Relaxed point defects in AgBiW2O8 (I-4)

Each is one defect in a periodic cell, named by the atoms that it adds and removes. Nearby atoms may have rearranged, and its site needn't be the most stable one. Unless it was free, the lattice is the bulk crystal's, which may come from another functional.

Nb in place of one W atom (Ag5Bi5NbO40W9, charge +1), loosely relaxed in r2SCAN:
60
Lattice="-7.9659 -2.6553 5.7348 -7.9659 -2.6553 -5.7348 2.6553 -7.9659 5.7348" pbc="T T T"
O -6.805 -4.382 -3.754
W -8.061 -5.245 -2.837
Bi -5.185 -2.684 -2.759
O -9.026 -4.042 -1.869
O -7.122 -6.358 -1.809
O -9.846 -6.592 -1.097
O -4.566 -6.536 -1.1
O -6.079 -3.89 -1.004
O -11.565 -4.091 -0.939
W -5.391 -5.305 -0.102
Ag -8.107 -7.92 -0.045
W -10.584 -5.347 -0.039
Ag -2.704 -2.76 0.076
O -9.218 -4.637 0.89
O -6.613 -6.095 0.972
O -4.125 -4.65 0.951
O -11.652 -6.194 1.113
O -1.562 -0.888 1.142
O -6.139 -8.997 1.6
O -11.933 -8.784 1.862
O -3.858 -7.306 1.896
O -9.21 -7.207 1.9
O -1.226 -3.595 1.915
O -4.111 -1.951 2.091
O -6.619 -3.477 2.222
Bi -7.944 -5.475 2.716
W -5.184 -8.052 2.816
W -10.643 -7.927 2.779
Bi -2.638 -5.33 2.814
Bi -8.151 -10.792 2.925
W -5.386 -2.624 3.176
O -6.2 -6.79 3.608
O -11.504 -11.699 3.743
O -0.993 -6.665 3.747
O -4.417 -9.329 3.812
O -9.9 -9.166 3.794
O -11.446 -6.654 3.794
O -4.483 -3.949 4.029
O -9.338 -3.676 4.139
O 1.482 -6.506 4.549
O -7.235 -9.204 4.614
O -3.556 -6.813 4.591
O -8.766 -6.691 4.68
O -1.844 -9.313 4.756
O -6.688 -3.217 5.181
Ag -10.63 -10.568 5.717
Ag -5.369 -10.621 5.749
W -7.996 -7.968 5.679
W -2.747 -8.022 5.66
Ag -5.405 -5.345 5.728
Nb 2.142 -7.789 5.761
O -11.866 -12.775 6.215
O -6.701 -7.175 6.643
O -9.268 -8.761 6.682
O -4.02 -8.767 6.666
O -1.544 -7.231 6.717
O -6.701 -9.756 7.626
O -8.809 -11.633 7.931
Bi -5.278 -7.892 8.537
W -7.763 -10.516 8.827

Nb in place of one W atom (Ag5Bi5NbO40W9, charge +3, atomic moments summing to 1.9 μB), loosely relaxed in r2SCAN:
60
Lattice="-7.9659 -2.6553 5.7348 -7.9659 -2.6553 -5.7348 2.6553 -7.9659 5.7348" pbc="T T T"
O -6.948 -4.299 -3.815
W -8.138 -5.244 -2.912
Bi -5.141 -2.701 -2.739
O -7.158 -6.38 -1.954
O -9.119 -4.096 -1.878
O -9.823 -6.6 -1.12
O -4.58 -6.533 -1.065
O -6.067 -3.918 -1.017
O -11.622 -4.087 -0.909
Ag -8.086 -7.882 -0.196
W -10.554 -5.329 -0.071
W -5.376 -5.296 -0.069
Ag -8.011 -2.69 0.047
Nb -5.794 -10.449 0.091
Ag -2.758 -2.69 0.155
O -6.658 -6.106 0.922
O -9.201 -4.598 0.86
O -4.107 -4.628 0.987
O -11.565 -6.198 1.109
O -1.637 -0.894 1.124
O -6.089 -9.062 1.737
O -12.019 -8.721 1.831
O -9.158 -7.237 1.846
O -1.279 -3.598 1.784
O -3.856 -7.332 1.867
O -4.094 -1.979 2.194
O -6.581 -3.466 2.28
W -10.648 -7.905 2.693
Bi -7.948 -5.519 2.686
Bi -2.637 -5.37 2.778
Bi -8.174 -10.772 2.941
W -5.117 -8.058 2.89
W -5.39 -2.622 3.273
O -6.182 -6.773 3.591
O -9.952 -9.166 3.708
O -11.51 -11.672 3.766
O -11.385 -6.652 3.776
O -1.017 -6.722 3.847
O -4.303 -9.314 3.91
O -4.496 -4.015 4.121
O -9.281 -3.643 4.156
O -3.652 -6.858 4.538
O -7.225 -9.206 4.68
O -8.74 -6.747 4.674
O 1.492 -6.468 4.691
O -1.765 -9.4 4.804
O -6.614 -3.164 5.21
W -2.783 -8.077 5.592
Ag -5.43 -5.399 5.554
Ag -10.6 -10.516 5.656
W -7.978 -7.962 5.722
O -11.812 -12.744 6.235
O -6.643 -7.078 6.602
O -9.28 -8.793 6.695
O -4.028 -8.783 6.652
O -1.657 -7.237 6.669
O -6.742 -9.68 7.674
O -8.781 -11.636 7.959
Bi -5.267 -7.829 8.505
W -7.753 -10.526 8.867

Nb in place of one W atom (Ag5Bi5NbO40W9, atomic moments summing to 1 μB), relaxed in r2SCAN:
60
Lattice="-7.9659 -2.6553 5.7348 -7.9659 -2.6553 -5.7348 2.6553 -7.9659 5.7348" pbc="T T T"
W -8.025 -5.247 -3.016
Bi -5.313 -2.62 -2.89
O -7.198 -6.496 -2.043
O -8.838 -4.08 -1.923
O -4.587 -6.548 -1.081
O -9.85 -6.589 -1.005
O -6.092 -3.978 -1.013
O -11.431 -4.061 -0.945
Nb -5.315 -10.609 0.013
Ag -7.908 -8.007 0.032
W -10.566 -5.311 0.027
W -5.3 -5.266 -0.043
Ag -2.724 -2.674 0.031
O -4.004 -4.519 0.948
O -6.539 -6.066 0.984
O -9.272 -4.525 0.994
O -4.081 -9.71 1.123
O -11.81 -6.069 1.083
O -1.204 -0.925 1.137
O -6.611 -8.883 1.831
O -11.898 -8.795 1.8
O -9.31 -7.131 1.812
O -1.339 -3.526 1.845
O -14.618 -7.069 1.856
O -3.991 -7.103 1.855
O -6.567 -3.484 1.953
O -4.169 -1.844 2.085
W -5.272 -8.033 2.728
Bi -7.982 -10.677 2.836
W -10.619 -7.956 2.755
Bi -7.917 -5.299 2.901
Bi -2.668 -5.307 2.886
W -5.406 -2.692 3.058
O -9.81 -9.208 3.749
O -6.123 -6.792 3.692
O -4.468 -9.212 3.813
O -11.45 -6.723 3.76
O -11.579 -11.966 3.94
O -0.89 -6.633 3.871
O -4.448 -3.995 3.874
O -9.695 -3.942 3.947
O -8.727 -6.726 4.641
O -7.013 -3.874 4.635
O -7.21 -9.294 4.708
O -3.455 -6.694 4.722
O 1.686 -6.694 4.654
O -1.88 -9.223 4.778
Ag -5.327 -10.618 5.733
W -8.001 -8.004 5.678
Ag -10.568 -10.601 5.777
W -2.719 -7.964 5.757
Ag -5.365 -5.286 5.771
O -9.287 -8.763 6.677
O -3.998 -8.748 6.738
O -6.762 -7.207 6.7
O -1.439 -7.225 6.787
O -6.713 -9.788 7.7
O -9.121 -11.439 7.794
Bi -5.375 -7.981 8.652
W -7.901 -10.585 8.777

Nb in place of one W atom (Ag5Bi5NbO40W9, charge +2, atomic moments summing to 1 μB), loosely relaxed in r2SCAN:
60
Lattice="-7.9659 -2.6553 5.7348 -7.9659 -2.6553 -5.7348 2.6553 -7.9659 5.7348" pbc="T T T"
O -6.919 -4.348 -3.806
W -8.103 -5.264 -2.864
Bi -5.168 -2.694 -2.732
O -7.131 -6.398 -1.896
O -9.077 -4.058 -1.883
O -9.804 -6.589 -1.132
O -4.574 -6.552 -1.043
O -6.061 -3.927 -1.024
O -11.592 -4.091 -0.94
W -10.568 -5.351 -0.073
W -5.371 -5.302 -0.063
Ag -8.061 -7.948 -0.047
Ag -8.027 -2.683 0.031
Ag -2.706 -2.707 0.08
O -9.224 -4.633 0.873
O -6.633 -6.093 0.965
O -4.099 -4.626 0.972
O -11.595 -6.234 1.087
O -1.636 -0.867 1.107
O -6.116 -9.029 1.69
O -12.009 -8.749 1.874
O -3.88 -7.312 1.885
O -9.159 -7.219 1.889
O -1.267 -3.593 1.856
O -4.092 -1.94 2.12
O -6.578 -3.464 2.222
W -10.65 -7.914 2.723
Bi -7.945 -5.501 2.712
Bi -2.627 -5.339 2.802
Bi -8.147 -10.782 2.936
W -5.155 -8.05 2.874
W -5.373 -2.613 3.2
O -6.206 -6.778 3.614
O -11.507 -11.692 3.748
O -9.948 -9.149 3.756
O -1.016 -6.71 3.806
O -11.399 -6.644 3.779
O -4.353 -9.326 3.871
O -4.469 -3.963 4.057
O -9.332 -3.661 4.139
O -3.649 -6.841 4.559
O 1.506 -6.48 4.628
O -7.228 -9.194 4.652
O -8.748 -6.698 4.706
O -1.804 -9.356 4.764
O -6.642 -3.197 5.192
W -2.778 -8.044 5.609
Ag -5.414 -5.356 5.621
Ag -10.579 -10.558 5.715
W -7.981 -7.959 5.713
Nb 2.163 -7.79 5.788
O -11.823 -12.776 6.215
O -6.669 -7.13 6.639
O -9.265 -8.774 6.707
O -4.015 -8.77 6.657
O -1.64 -7.19 6.674
O -6.736 -9.724 7.652
O -8.818 -11.639 7.913
Bi -5.27 -7.858 8.54
W -7.782 -10.537 8.831
